Relaxed structures from a DFT study of interstitial H near the interface of monoclinic HfO2(001) on amorphous SiO2

They can include metastable forms and reference structures, such as a clean host or a free molecule. Learned potentials proposed many of the starting structures, and made any amorphous part.

A periodic cell (HHf50O178Si39, net moment 1 μB), relaxed in r2SCAN:
268
Lattice="11.4649 0 0 0.1224 11.5557 0 0 0 26.6217" pbc="T T T"
O 10.493 1.844 0.103
O 0.534 4.089 0.052
O 2.883 8.651 0.093
O 7.939 8.848 0.116
O 3.45 11.328 0.088
O 1.174 6.74 0.204
O 6.15 4.172 0.3
O 2.779 2.303 0.51
O 9.648 5.305 0.535
O 0.59 9.319 0.513
O 7.453 0.261 0.624
Hf 5.678 11.414 0.691
O 5.461 7.019 0.76
Hf 3.55 6.789 0.954
Hf 9.997 9.026 0.979
Hf 0.781 2.243 1.223
Hf 7.758 4.502 1.24
Hf 9.124 0.797 1.403
Hf 4.726 3.202 1.386
Hf 0.136 5.592 1.585
Hf 2.409 10.107 1.551
Hf 6.826 7.997 1.683
O 1.192 0.323 1.774
O 8.309 2.698 1.806
O 3.611 4.907 1.75
O 5.857 9.737 1.891
O 10.634 7.364 2.003
O 5.475 1.456 2.362
O 10.133 10.7 2.4
O 0.916 3.782 2.544
O 7.752 6.174 2.466
O 3.294 8.364 2.569
O 10.816 1.757 2.741
O 8.618 8.679 2.726
O 6.297 4.032 2.822
O 1.682 6.284 2.822
O 3.862 10.978 2.776
O 3.548 2.864 3.233
O 10.334 5.128 3.237
O 8.146 0.57 3.287
O 1.252 9.746 3.274
O 5.894 7.591 3.503
Hf 0.216 0.013 3.656
Hf 7.147 2.306 3.688
Hf 2.623 4.629 3.701
Hf 9.498 6.981 3.714
Hf 4.84 9.361 3.751
Hf 3.978 1.064 4.03
Hf 1.778 7.942 4.132
Hf 8.672 10.313 4.1
Hf 10.864 3.364 4.158
Hf 6.323 5.697 4.177
O 1.941 0.797 4.408
O 8.858 3.051 4.505
O 4.325 5.403 4.476
O 6.659 10.043 4.456
O 11.232 7.567 4.565
O 5.87 1.325 5.035
O 10.554 10.561 5.047
O 1.315 3.646 5.102
O 8.227 5.938 5.121
O 3.654 8.257 5.163
O 11.155 1.479 5.34
O 4.376 10.735 5.35
O 6.604 3.791 5.387
O 2.067 6.088 5.419
O 8.954 8.396 5.377
O 3.599 2.052 5.907
O 1.368 8.98 5.924
O 8.285 11.305 5.932
O 10.503 4.39 5.966
O 5.963 6.593 6.062
Hf 1.597 1.744 6.289
Hf 10.856 8.627 6.345
Hf 6.284 10.967 6.3
Hf 8.483 4.065 6.351
Hf 3.931 6.365 6.383
Hf 9.911 0.426 6.712
Hf 5.322 2.756 6.718
Hf 3.113 9.66 6.748
Hf 0.779 5.071 6.79
Hf 7.707 7.353 6.794
O 2.142 11.453 7.043
O 8.973 2.244 7.129
O 4.366 4.538 7.138
O 6.715 9.127 7.099
O 11.321 6.864 7.237
O 10.886 10.283 7.647
O 6.216 1.054 7.657
O 1.656 3.359 7.713
O 8.582 5.658 7.778
O 4.011 7.962 7.773
O 4.785 10.526 7.936
O 0.105 1.297 7.954
O 7.018 3.634 7.996
O 2.45 5.925 8.047
O 9.356 8.201 8.037
O 8.838 0.094 8.523
O 4.283 2.436 8.543
O 2.01 9.305 8.512
O 11.161 4.716 8.63
O 6.678 7.045 8.697
Hf 7.915 1.88 8.905
Hf 1.092 11.119 8.883
Hf 3.325 4.214 8.979
Hf 5.676 8.818 8.952
Hf 10.238 6.524 9.074
Hf 4.709 0.602 9.289
Hf 0.166 2.9 9.376
Hf 7.103 5.212 9.442
Hf 9.387 9.842 9.355
Hf 2.504 7.563 9.46
O 2.709 0.255 9.674
O 7.398 9.567 9.714
O 9.642 2.45 9.869
O 5.096 4.894 9.862
O 0.535 7.112 9.925
O 11.266 10.132 10.211
O 6.592 0.849 10.25
O 2.029 3.179 10.306
O 8.97 5.4 10.42
O 4.44 7.738 10.399
O 7.343 3.3 10.532
O 5.143 10.241 10.521
O 0.461 0.997 10.554
O 2.834 5.607 10.644
O 9.693 7.928 10.735
O 4.316 1.624 11.075
O 2.122 8.85 11.114
O 8.973 10.966 11.132
O 11.258 3.873 11.267
Hf 2.317 1.209 11.536
O 6.718 6.078 11.526
Hf 9.221 3.63 11.595
Hf 4.711 5.923 11.64
Hf 7.074 10.464 11.619
Hf 0.124 8.26 11.714
Hf 6.127 2.218 11.787
Hf 10.753 11.542 11.842
Hf 3.868 9.469 11.909
Hf 1.56 4.595 12.037
O 7.452 8.692 12.296
Hf 8.424 7.003 12.356
O 3.036 11.146 12.365
O 4.999 3.858 12.501
O 1.471 6.89 12.58
O 11.009 9.84 12.72
O 9.632 1.664 12.797
O 7.182 0.717 12.863
O 2.532 2.891 12.851
O 7.609 3.102 13.049
O 4.017 7.715 13.014
O 9.364 4.941 13.101
O 5.473 10.505 13.097
O 0.699 0.664 13.154
O 10.495 7.075 13.169
O 3.288 5.397 13.284
O 4.762 1.592 13.618
Si 8.239 1.728 13.645
Si 3.988 3.097 13.554
Si 2.722 6.891 13.602
H 8.464 10.265 13.628
O 0.489 4.788 13.667
Si 10.6 5.592 13.945
Si 5.032 0.047 14.247
O 8.094 6.957 14.349
O 1.605 9.828 14.274
Si 0.844 11.298 14.474
O 3.865 3.514 15.066
O 2.305 7.408 15.083
O 3.94 11.011 15.095
O 10.801 11.04 15.07
O 8.197 1.693 15.269
O 6.144 0.249 15.39
O 10.419 5.4 15.547
Si 1.607 8.801 15.545
O 8.956 9.138 15.575
O 1.543 0.425 15.716
Si 8.232 7.675 15.767
O 11.519 8.644 15.947
Si 10.359 9.79 16.017
Si 6.889 1.395 16.235
Si 2.912 11.124 16.319
O 5.99 2.745 16.429
O 6.767 7.856 16.406
Si 4.597 3.591 16.491
O 2.43 9.606 16.703
O 4.777 5.17 16.766
O 9.038 6.917 16.983
Si 10.266 5.873 17.083
O 3.53 2.986 17.532
O 10.256 10.344 17.515
O 3.435 0.331 17.576
O 0.164 6.592 17.579
O 7.21 0.794 17.701
O 4.575 7.724 17.653
Si 6.088 8.327 17.778
Si 4.21 6.16 17.923
O 6.328 9.914 17.856
O 2.631 5.999 18.12
O 10.025 4.709 18.231
Si 3.085 1.699 18.384
O 1.508 1.701 18.703
Si 7.036 11.092 18.712
Si 1.219 6.389 18.779
Si 10.071 10.597 19.084
O 6.662 7.71 19.18
O 4.991 5.671 19.251
O 8.471 10.695 19.374
O 10.741 0.388 19.477
O 1.367 7.744 19.629
O 3.983 1.745 19.709
Si 10.725 4.404 19.697
O 0.668 5.207 19.734
Si 0.393 1.483 19.864
O 10.76 9.389 19.924
O 5.947 11.389 19.867
O 11.034 2.855 19.993
Si 6.154 6.447 20.054
O 7.398 5.472 20.327
Si 0.747 8.938 20.497
O 1.826 10.159 20.46
Si 4.831 0.797 20.695
O 9.81 4.883 20.947
O 1.196 1.031 21.221
O 5.86 1.721 21.516
O 5.474 6.835 21.485
O 3.692 0.007 21.573
Si 8.339 5.031 21.566
Si 2.206 11.263 21.601
O 5.228 4.203 21.978
O 0.572 8.491 22.05
O 7.759 3.61 22.156
Si 6.257 3.014 22.376
Si 5.037 5.707 22.563
O 8.301 6.204 22.709
O 1.72 10.626 23.034
O 3.544 5.837 23.103
Si 0.755 9.342 23.413
O 6.064 2.491 23.907
O 6.001 5.827 23.858
Si 7.389 6.607 24.006
O 10.778 9.813 23.951
O 10.126 0.703 24.328
O 7.103 8.169 24.268
O 11.24 2.987 24.414
O 1.704 4.694 24.36
O 8.279 10.411 24.499
O 3.533 1.437 24.586
Si 3.217 5.186 24.561
O 1.343 8.41 24.595
O 10.701 5.502 24.758
Si 9.807 10.766 24.803
Si 4.809 2.439 24.903
O 4.135 3.897 24.935
Si 0.33 4.364 25.064
Si 11.092 1.613 25.204
O 8.137 6.028 25.329
Si 7.269 9.42 25.303
O 1.126 1.067 25.665
O 3.452 6.234 25.709
O 5.938 10.208 25.722
Si 9.684 6.22 25.784
Si 2.76 1.097 25.975
O 10.138 7.731 26.004
Si 1.383 8.224 26.195
O 5.218 1.837 26.372
O 9.975 10.771 26.421

A periodic cell (HHf50O178Si39, charge -1), relaxed in r2SCAN:
268
Lattice="11.4649 0 0 0.1224 11.5557 0 0 0 26.6217" pbc="T T T"
O 10.499 1.842 0.1
O 0.535 4.089 0.053
O 2.881 8.652 0.093
O 7.937 8.846 0.114
O 3.456 11.329 0.09
O 1.172 6.739 0.204
O 6.149 4.178 0.302
O 2.773 2.306 0.503
O 9.644 5.303 0.533
O 0.586 9.318 0.512
O 7.451 0.269 0.595
O 5.457 7.031 0.744
Hf 5.678 11.416 0.7
Hf 3.551 6.791 0.962
Hf 9.994 9.022 0.983
Hf 0.779 2.241 1.23
Hf 7.756 4.5 1.247
Hf 9.118 0.794 1.397
Hf 4.727 3.202 1.393
Hf 0.136 5.592 1.595
Hf 2.41 10.104 1.559
Hf 6.82 7.995 1.689
O 1.198 0.324 1.774
O 8.311 2.695 1.798
O 3.616 4.91 1.753
O 5.865 9.743 1.896
O 10.632 7.361 2
O 5.468 1.449 2.351
O 10.129 10.695 2.389
O 0.915 3.778 2.547
O 7.746 6.171 2.466
O 3.292 8.358 2.569
O 10.813 1.751 2.738
O 8.615 8.669 2.719
O 6.295 4.022 2.824
O 1.681 6.278 2.825
O 3.861 10.97 2.78
O 3.543 2.861 3.229
O 10.33 5.125 3.233
O 8.124 0.558 3.255
O 1.249 9.742 3.27
O 5.876 7.579 3.491
Hf 0.217 0.012 3.659
Hf 7.147 2.301 3.695
Hf 2.622 4.628 3.716
Hf 9.494 6.979 3.723
Hf 4.836 9.358 3.765
Hf 3.973 1.062 4.038
Hf 1.78 7.94 4.146
Hf 8.665 10.31 4.093
Hf 10.865 3.362 4.167
Hf 6.32 5.693 4.191
O 1.941 0.78 4.415
O 8.858 3.041 4.497
O 4.325 5.391 4.487
O 6.655 10.009 4.469
O 11.232 7.563 4.561
O 5.862 1.327 5.022
O 10.548 10.563 5.032
O 1.318 3.647 5.104
O 8.225 5.939 5.118
O 3.654 8.261 5.171
O 11.164 1.485 5.331
O 6.604 3.79 5.389
O 2.071 6.09 5.422
O 8.956 8.397 5.373
O 4.38 10.737 5.356
O 3.592 2.051 5.903
O 1.365 8.983 5.922
O 8.271 11.343 5.864
O 10.501 4.388 5.959
O 5.959 6.611 6.059
Hf 1.595 1.726 6.311
Hf 6.285 10.966 6.312
Hf 8.48 4.056 6.361
Hf 3.929 6.365 6.406
Hf 10.857 8.612 6.352
Hf 9.897 0.427 6.687
Hf 5.315 2.75 6.731
Hf 0.78 5.057 6.805
Hf 7.706 7.353 6.814
Hf 3.109 9.663 6.779
O 8.975 2.245 7.116
O 6.77 9.157 7.149
O 2.14 11.451 7.071
O 4.375 4.538 7.15
O 11.326 6.852 7.229
O 6.195 1.05 7.642
O 10.874 10.283 7.635
O 1.654 3.338 7.717
O 8.577 5.646 7.772
O 4.012 7.961 7.788
O 4.788 10.515 7.936
O 0.085 1.278 7.962
O 7.015 3.615 7.997
O 2.454 5.91 8.046
O 9.364 8.178 8.025
O 8.751 0.058 8.387
O 4.266 2.424 8.543
O 1.991 9.298 8.514
O 11.162 4.698 8.625
O 6.681 7.04 8.697
Hf 7.902 1.855 8.908
Hf 1.046 11.105 8.934
Hf 3.32 4.196 8.994
Hf 5.715 8.843 9.007
Hf 10.243 6.51 9.085
Hf 4.681 0.581 9.324
Hf 9.379 9.865 9.306
Hf 0.148 2.871 9.395
Hf 7.1 5.202 9.449
Hf 2.528 7.566 9.467
O 2.659 0.247 9.701
O 9.621 2.471 9.836
O 7.431 9.52 9.831
O 5.096 4.872 9.872
O 0.558 7.082 9.904
O 6.55 0.879 10.235
O 11.23 10.061 10.223
O 2.014 3.163 10.316
O 8.965 5.39 10.41
O 4.471 7.718 10.406
O 7.338 3.301 10.528
O 5.106 10.254 10.495
O 0.377 0.965 10.598
O 2.838 5.596 10.647
O 9.707 7.874 10.739
O 8.991 11.196 10.847
O 4.266 1.625 11.087
O 2.155 8.838 11.106
O 11.25 3.883 11.264
O 6.719 6.071 11.529
Hf 2.243 1.182 11.562
Hf 9.209 3.617 11.594
Hf 4.713 5.922 11.648
Hf 0.138 8.231 11.687
Hf 6.083 2.243 11.764
Hf 7.32 10.491 11.795
Hf 3.909 9.491 11.911
Hf 1.553 4.59 12.036
Hf 10.593 11.459 12.003
Hf 8.446 6.973 12.369
O 7.542 8.678 12.393
O 3.044 11.143 12.396
O 4.956 3.854 12.51
O 1.477 6.886 12.581
O 9.605 1.757 12.812
O 11.079 9.759 12.757
O 7.11 0.819 12.875
O 2.493 2.882 12.864
O 7.563 3.166 13.044
O 4.03 7.714 13.011
O 9.38 4.918 13.104
O 5.526 10.508 13.104
H 8.898 10.797 13.069
O 0.68 0.659 13.173
O 10.503 7.052 13.181
O 3.286 5.4 13.292
O 4.711 1.581 13.64
Si 8.203 1.798 13.648
Si 3.952 3.08 13.558
Si 2.731 6.897 13.598
O 0.504 4.777 13.682
Si 10.61 5.573 13.949
Si 5.042 0.044 14.243
O 1.642 9.843 14.305
O 8.1 6.883 14.374
Si 0.879 11.307 14.493
O 3.838 3.515 15.07
O 2.324 7.414 15.087
O 3.983 10.962 15.118
O 10.843 11.04 15.099
O 8.18 1.753 15.276
O 6.148 0.273 15.394
O 8.977 9.106 15.54
O 10.424 5.376 15.555
Si 1.625 8.803 15.557
O 1.596 0.445 15.72
Si 8.244 7.656 15.756
O 11.537 8.633 15.953
Si 10.364 9.769 15.996
Si 6.881 1.422 16.235
Si 2.944 11.113 16.325
O 5.97 2.762 16.447
O 6.784 7.862 16.407
Si 4.576 3.602 16.485
O 2.434 9.609 16.73
O 4.762 5.182 16.757
O 9.04 6.906 16.994
Si 10.263 5.859 17.082
O 3.517 3.002 17.541
O 10.226 10.303 17.505
O 3.46 0.335 17.583
O 0.161 6.577 17.586
O 7.209 0.814 17.702
O 4.584 7.734 17.652
Si 6.1 8.336 17.771
Si 4.212 6.172 17.917
O 6.33 9.924 17.855
O 2.635 6.013 18.131
O 10.023 4.696 18.235
Si 3.088 1.703 18.379
O 1.51 1.695 18.697
Si 7.035 11.108 18.703
Si 1.215 6.379 18.783
Si 10.063 10.587 19.067
O 4.999 5.677 19.241
O 6.667 7.721 19.181
O 10.746 0.377 19.443
O 8.466 10.709 19.375
O 1.347 7.729 19.643
O 3.975 1.758 19.715
Si 10.725 4.391 19.696
O 0.673 5.186 19.733
Si 0.39 1.471 19.849
O 10.749 9.39 19.928
O 5.945 11.402 19.861
O 11.027 2.84 19.994
Si 6.157 6.454 20.047
O 7.401 5.478 20.323
Si 0.733 8.932 20.5
O 1.821 10.145 20.458
Si 4.825 0.802 20.69
O 9.811 4.874 20.948
O 1.186 1.017 21.211
O 5.85 1.722 21.522
O 5.473 6.838 21.478
O 3.686 0.003 21.563
Si 8.339 5.032 21.562
Si 2.201 11.254 21.594
O 5.222 4.207 21.973
O 0.561 8.489 22.054
O 7.752 3.613 22.15
Si 6.25 3.018 22.376
Si 5.035 5.712 22.559
O 8.302 6.207 22.703
O 1.72 10.62 23.03
O 3.544 5.846 23.102
Si 0.75 9.341 23.416
O 6.062 2.499 23.907
O 6.004 5.829 23.85
O 10.774 9.817 23.947
Si 7.391 6.611 24.003
O 10.124 0.704 24.327
O 7.103 8.172 24.264
O 11.252 2.982 24.413
O 1.701 4.704 24.356
O 8.275 10.411 24.496
O 3.534 1.439 24.585
Si 3.213 5.194 24.561
O 1.339 8.411 24.597
O 10.697 5.494 24.757
Si 9.802 10.768 24.803
Si 4.806 2.445 24.905
O 4.131 3.902 24.922
Si 0.331 4.362 25.068
Si 11.098 1.608 25.204
O 8.138 6.027 25.321
Si 7.265 9.421 25.306
O 1.13 1.05 25.653
O 3.449 6.239 25.71
O 5.933 10.205 25.721
Si 9.684 6.217 25.785
Si 2.76 1.095 25.975
O 10.137 7.729 25.998
Si 1.381 8.223 26.199
O 5.215 1.845 26.372
O 9.974 10.768 26.417

A periodic cell (HHf50O178Si39, charge +1), relaxed in r2SCAN:
268
Lattice="11.4649 0 0 0.1224 11.5557 0 0 0 26.6217" pbc="T T T"
O 0.528 4.072 0.035
O 10.487 1.83 0.084
O 2.885 8.635 0.078
O 7.942 8.836 0.099
O 3.446 11.313 0.074
O 1.178 6.721 0.201
O 6.146 4.154 0.289
O 2.777 2.288 0.497
O 9.65 5.292 0.523
O 0.591 9.303 0.499
O 7.451 0.256 0.599
O 5.471 7.008 0.732
Hf 5.68 11.399 0.662
Hf 3.561 6.777 0.929
Hf 9.999 9.013 0.96
Hf 0.777 2.23 1.2
Hf 7.757 4.492 1.22
Hf 9.122 0.785 1.38
Hf 4.721 3.187 1.367
Hf 2.408 10.095 1.53
Hf 0.133 5.576 1.566
O 3.612 4.899 1.741
Hf 6.83 7.988 1.66
O 1.188 0.308 1.758
O 8.31 2.69 1.8
O 5.86 9.728 1.878
O 10.636 7.352 1.994
O 5.474 1.447 2.354
O 7.751 6.165 2.448
O 10.131 10.691 2.386
O 0.914 3.769 2.527
O 3.293 8.352 2.554
O 10.813 1.747 2.723
O 8.618 8.669 2.713
O 6.299 4.023 2.812
O 1.672 6.269 2.817
O 3.858 10.966 2.764
O 3.544 2.853 3.216
O 10.322 5.11 3.219
O 8.135 0.554 3.262
O 1.247 9.734 3.258
O 5.889 7.578 3.479
Hf 0.215 0.002 3.631
Hf 7.146 2.293 3.666
Hf 2.624 4.619 3.677
Hf 9.5 6.968 3.693
Hf 4.842 9.351 3.727
Hf 3.978 1.054 4.007
Hf 10.861 3.352 4.132
Hf 1.776 7.932 4.106
Hf 8.674 10.306 4.076
Hf 6.323 5.689 4.152
O 1.94 0.793 4.39
O 8.859 3.019 4.514
O 4.325 5.392 4.466
O 6.663 10.026 4.452
O 11.231 7.551 4.559
O 5.868 1.317 5.026
O 10.551 10.55 5.033
O 1.308 3.637 5.084
O 8.223 5.928 5.104
O 3.653 8.247 5.145
O 11.151 1.468 5.321
O 4.38 10.724 5.334
O 6.606 3.785 5.38
O 2.067 6.079 5.408
O 8.954 8.389 5.367
O 3.599 2.051 5.893
O 10.5 4.399 5.94
O 1.37 8.975 5.905
O 8.285 11.329 5.906
O 5.96 6.604 6.039
Hf 1.596 1.743 6.256
Hf 8.487 4.059 6.331
Hf 10.86 8.625 6.322
Hf 6.29 10.969 6.274
Hf 3.934 6.362 6.355
Hf 9.913 0.421 6.691
Hf 5.323 2.753 6.696
Hf 3.117 9.651 6.716
Hf 0.774 5.07 6.758
Hf 7.702 7.353 6.764
O 2.144 11.444 7.014
O 4.373 4.54 7.128
O 6.736 9.139 7.102
O 9.022 2.265 7.178
O 11.329 6.867 7.241
O 10.884 10.283 7.625
O 6.23 1.059 7.652
O 1.65 3.367 7.694
O 8.578 5.667 7.754
O 4.011 7.96 7.757
O 0.109 1.296 7.925
O 4.791 10.526 7.919
O 7.028 3.63 7.989
O 2.445 5.927 8.036
O 9.354 8.196 8.034
O 8.814 0.07 8.507
O 4.285 2.438 8.529
O 2.004 9.292 8.489
O 11.126 4.708 8.603
O 6.665 7.042 8.673
Hf 1.107 11.111 8.834
Hf 7.92 1.87 8.901
Hf 5.676 8.819 8.928
Hf 3.332 4.219 8.954
Hf 10.226 6.519 9.046
Hf 4.718 0.603 9.259
Hf 0.171 2.908 9.335
Hf 9.372 9.83 9.34
Hf 7.104 5.215 9.406
Hf 2.512 7.555 9.427
O 2.727 0.246 9.642
O 7.393 9.527 9.751
O 5.103 4.902 9.853
O 0.523 7.109 9.946
O 9.665 2.27 10.006
O 11.241 10.19 10.191
O 6.594 0.848 10.25
O 2.018 3.2 10.272
O 8.97 5.377 10.369
O 4.422 7.753 10.382
O 0.52 1.047 10.467
O 7.356 3.305 10.521
O 5.14 10.24 10.513
O 2.834 5.617 10.626
O 9.7 7.94 10.75
O 4.32 1.626 11.052
O 2.094 8.856 11.089
O 8.958 10.949 11.143
O 11.242 3.879 11.231
Hf 2.345 1.206 11.499
O 6.726 6.144 11.527
Hf 10.55 0.249 11.629
Hf 9.204 3.67 11.591
Hf 4.718 5.925 11.622
Hf 7.04 10.475 11.614
Hf 0.134 8.249 11.666
Hf 6.125 2.22 11.779
Hf 3.853 9.459 11.886
Hf 1.55 4.595 11.998
O 2.985 11.125 12.323
Hf 8.401 7.063 12.407
O 7.522 8.795 12.423
O 4.998 3.881 12.467
O 1.466 6.902 12.561
O 11.059 10.011 12.686
O 9.619 1.71 12.83
O 2.525 2.892 12.815
O 7.197 0.693 12.865
O 4.004 7.706 12.997
O 0.615 0.593 13.066
O 7.589 3.11 13.053
O 9.367 4.999 13.076
O 5.402 10.526 13.1
O 10.507 7.145 13.193
O 3.275 5.378 13.258
Si 3.974 3.141 13.528
O 4.785 1.643 13.57
O 0.477 4.812 13.626
Si 2.716 6.871 13.589
Si 8.209 1.736 13.658
Si 10.606 5.632 13.939
Si 0.448 10.785 13.887
Si 4.949 0.095 14.223
O 1.605 9.674 14.193
O 8.095 6.935 14.384
O 10.774 10.9 15.042
O 3.735 11.247 14.999
O 3.839 3.506 15.053
O 2.32 7.343 15.092
O 8.141 1.655 15.273
O 6.044 0.225 15.394
O 10.442 5.414 15.538
Si 1.639 8.743 15.55
O 8.963 9.057 15.708
Si 8.208 7.606 15.831
O 1.423 0.454 15.918
O 0.098 8.607 15.995
Si 10.369 9.719 16.087
Si 6.827 1.355 16.234
Si 2.871 11.157 16.341
O 5.946 2.713 16.43
O 6.731 7.797 16.425
Si 4.554 3.559 16.49
H 0.752 0.68 16.569
O 2.499 9.593 16.628
O 4.742 5.132 16.78
O 8.981 6.794 17.028
Si 10.26 5.813 17.098
O 3.485 2.925 17.515
O 10.353 10.398 17.532
O 3.482 0.267 17.61
O 0.128 6.574 17.611
O 7.179 0.75 17.687
O 4.54 7.691 17.667
Si 6.054 8.29 17.793
O 6.302 9.877 17.849
Si 4.183 6.125 17.938
O 2.602 5.962 18.116
O 10.064 4.619 18.22
Si 3.099 1.641 18.403
O 1.507 1.588 18.702
Si 7.02 11.049 18.703
Si 1.205 6.372 18.793
Si 10.078 10.582 19.11
O 6.638 7.683 19.19
O 4.971 5.64 19.261
O 8.47 10.648 19.333
O 10.725 0.372 19.547
O 1.379 7.738 19.618
O 3.989 1.721 19.727
Si 10.74 4.368 19.71
O 0.663 5.201 19.762
Si 0.411 1.443 19.909
O 10.759 9.357 19.923
O 5.952 11.354 19.87
O 11.09 2.832 20.017
Si 6.141 6.412 20.059
O 7.39 5.439 20.319
Si 0.751 8.917 20.501
O 1.82 10.147 20.463
Si 4.845 0.763 20.706
O 9.801 4.846 20.936
O 1.229 1.011 21.254
O 5.876 1.688 21.518
O 5.473 6.806 21.49
Si 8.332 5.002 21.559
Si 2.226 11.228 21.62
O 3.832 11.522 21.581
O 5.231 4.171 21.975
O 0.575 8.463 22.047
O 7.763 3.581 22.153
Si 6.263 2.986 22.375
Si 5.036 5.675 22.563
O 8.295 6.176 22.7
O 1.738 10.585 23.045
O 3.54 5.806 23.091
Si 0.758 9.309 23.413
O 6.067 2.468 23.906
O 5.998 5.797 23.86
O 10.784 9.79 23.947
Si 7.384 6.582 23.998
O 10.127 0.681 24.308
O 1.7 4.669 24.346
O 7.101 8.146 24.254
O 11.227 2.973 24.395
Si 3.21 5.16 24.549
O 8.281 10.39 24.48
O 3.532 1.417 24.571
O 1.34 8.368 24.587
O 10.699 5.489 24.743
Si 9.808 10.747 24.787
Si 4.806 2.42 24.892
O 4.13 3.875 24.933
Si 0.322 4.346 25.046
Si 11.086 1.598 25.184
O 8.133 6.011 25.325
Si 7.271 9.399 25.281
O 1.122 1.06 25.653
O 3.448 6.214 25.694
O 5.94 10.188 25.704
Si 9.683 6.204 25.77
Si 2.756 1.082 25.959
O 10.14 7.714 25.995
Si 1.384 8.202 26.186
O 5.212 1.817 26.363
O 9.973 10.757 26.407
